Relaxed structures: BaTi0.5Ge0.5O3/La0.5Bi0.5Ga0.25Sc0.75O3 on BaTi0.5Ge0.5O3(001)

Each layer is strained to the substrate's lattice, and an alloy is one ordered cell. In a superlattice, the layers' middles were held while the interfaces relaxed.

Bulk La0.5Bi0.5Ga0.25Sc0.75O3, strained in its (001) plane, started from a⁻a⁻c⁺ tilts (La0.5Bi0.5Ga0.25Sc0.75O3), relaxed in r2SCAN:
{"group": "P-1", "cell": {"a": 5.595, "b": 5.595, "c": 8.109, "alpha": 90.11, "beta": 90.13, "gamma": 90.0}, "sites": [["Bi", "2i", 0.4635, 0.0066, 0.2416], ["Ga", "1a", 0, 0, 0], ["La", "2i", 0.0356, 0.5096, 0.7514], ["O", "2i", 0.0322, 0.915, 0.2429], ["O", "2i", 0.189, 0.3118, 0.4616], ["O", "2i", 0.198, 0.2903, 0.0403], ["O", "2i", 0.2896, 0.8036, 0.9491], ["O", "2i", 0.3036, 0.8032, 0.5618], ["O", "2i", 0.4827, 0.3986, 0.7513], ["Sc", "1b", 0, 0, 0.5], ["Sc", "1e", 0.5, 0.5, 0], ["Sc", "1h", 0.5, 0.5, 0.5]]}

Bulk La0.5Bi0.5Ga0.25Sc0.75O3, strained in its (001) plane, started from a⁻a⁻c⁻ tilts (La0.5Bi0.5Ga0.25Sc0.75O3), relaxed in r2SCAN:
{"group": "P-1", "cell": {"a": 5.595, "b": 5.595, "c": 8.206, "alpha": 90.17, "beta": 90.53, "gamma": 90.0}, "sites": [["Bi", "2i", 0.4535, 0.9972, 0.2412], ["Ga", "1a", 0, 0, 0], ["La", "2i", 0.0206, 0.4869, 0.2477], ["O", "2i", 0.042, 0.9215, 0.2429], ["O", "2i", 0.1878, 0.6881, 0.537], ["O", "2i", 0.2059, 0.7189, 0.9591], ["O", "2i", 0.2739, 0.2112, 0.0426], ["O", "2i", 0.2996, 0.1999, 0.4472], ["O", "2i", 0.4774, 0.5844, 0.2493], ["Sc", "1b", 0, 0, 0.5], ["Sc", "1e", 0.5, 0.5, 0], ["Sc", "1h", 0.5, 0.5, 0.5]]}

A superlattice of the two layers (11 Ba, 6 Bi, 3 Ga, 5 Ge, 7 La, 72 O, 10 Sc and 6 Ti atoms), relaxed in r2SCAN:
120
Lattice="5.595 0 0 0 5.595 0 0.0493 -0.0581 48.0534" pbc="T T T"
O 4.42 4.067 0.04
O 0.078 0.014 1.982
Ba 5.588 2.786 2.008
Ba 2.803 5.58 2.006
O 2.739 2.788 2.06
O 4.236 1.369 3.937
O 4.231 4.226 3.931
O 1.39 1.362 3.981
Ti 2.773 2.786 3.959
O 1.374 4.21 3.973
Ge 5.597 5.589 3.962
Ba 2.802 -0.005 5.935
O 5.592 -0.003 5.903
Ba 5.589 2.796 5.935
O 2.804 2.796 5.976
Ti 5.595 0 7.891
O 1.418 1.418 7.891
O 4.177 1.418 7.891
Ge 2.798 2.797 7.891
O 1.418 4.177 7.891
O 4.177 4.177 7.891
O 2.798 2.798 9.836
Ba 2.798 0 9.864
O 5.595 0 9.892
Ba 5.595 2.797 9.864
Ge 5.595 0 11.837
O 1.38 1.38 11.837
O 4.215 1.38 11.837
Ti 2.798 2.797 11.837
O 1.38 4.215 11.837
O 4.215 4.215 11.837
Ba 2.798 0 13.809
O 5.595 0 13.781
O 2.798 2.797 13.837
Ba 5.595 2.797 13.809
Ti 5.599 -0.003 15.772
O 1.403 1.413 15.773
O 4.176 1.417 15.788
Ge 2.797 2.798 15.783
O 1.404 4.183 15.77
O 4.177 4.178 15.788
Ba 2.786 0.007 17.74
O 2.758 2.8 17.691
O 5.611 -0.009 17.81
Ba 5.602 2.795 17.759
Ge 5.586 0.01 19.748
O 4.179 1.379 19.676
Ti 2.85 2.825 19.729
O 4.146 4.229 19.691
O 1.39 1.32 19.84
O 1.385 4.238 19.83
O 5.334 -0.02 21.601
O 2.915 2.744 21.616
La 2.797 0.075 21.691
Ba 0.024 2.818 21.742
O 1.687 4.466 23.438
O 1.276 1.469 23.55
Sc 2.804 2.75 23.733
Ga 0.099 5.554 23.792
O 4.067 1.083 23.87
O 4.518 3.989 24.094
O 0.469 0.132 25.748
Bi 0.04 2.586 25.69
La 2.884 5.411 25.682
O 2.279 2.915 25.754
O 4.54 3.858 27.288
O 3.853 1.028 27.454
Sc 5.611 -0.022 27.794
Sc 2.838 2.791 27.787
O 1.767 4.516 28.109
O 1.115 1.693 28.262
La 2.762 0.183 29.819
O 3.389 2.678 29.821
Bi 0.065 2.983 29.866
O 5.136 5.401 29.871
O 1.117 1.599 31.423
O 1.643 4.465 31.51
Ga 5.614 -0.022 31.836
Sc 2.816 2.775 31.836
O 3.99 1.085 32.163
O 4.516 3.952 32.249
O 0.498 0.154 33.806
Bi 5.581 2.567 33.795
O 2.253 2.868 33.852
La 2.874 5.369 33.852
O 4.519 3.866 35.389
O 3.876 1.027 35.579
Sc 5.622 -0.031 35.89
Sc 2.824 2.766 35.89
O 1.772 4.505 36.202
O 1.129 1.666 36.392
La 2.774 0.164 37.929
O 3.395 2.665 37.929
Bi 0.067 2.966 37.986
O 5.15 5.379 37.975
O 1.132 1.581 39.518
O 1.651 4.447 39.604
Ga 5.623 -0.035 39.924
Sc 2.826 2.759 39.926
O 4 1.073 40.259
O 4.52 3.941 40.354
O 0.501 0.127 41.873
Bi 5.587 2.566 41.888
O 2.261 2.857 41.929
La 2.883 5.354 41.939
O 4.555 3.826 43.514
O 3.872 0.999 43.687
Sc 0.056 -0.025 43.922
Sc 2.793 2.743 43.953
O 1.8 4.518 44.236
O 1.126 1.656 44.432
La 2.772 0.135 45.99
O 3.329 2.715 45.96
O 5.249 5.324 45.994
Bi 5.547 3.026 46.061
O 1.272 1.421 47.692
O 1.561 4.35 47.731
Ti 5.583 -0.023 48.026
O 4.137 1.138 48.046
Sc 2.842 2.778 48
